Relaxed surfaces of As2Te3 (R-3m)

Miller indices refer to the conventional cell with roughly a = 4.0 Å, c = 31.6 Å. A slab's termination, or an adsorbate's site, needn't be the most stable one. Unless it was free, the lattice is the bulk crystal's, which may come from another functional.

A (0001) slab (As2Te3), relaxed in r2SCAN+rVV10:
5
Lattice="4.0253 0 0 -2.0126 3.486 0 0 0 21.1633" pbc="T T F"
Te 0 0 7.134
As 0 2.324 8.732
Te 2.013 1.162 10.582
As 0 0 12.431
Te 0 2.324 14.029
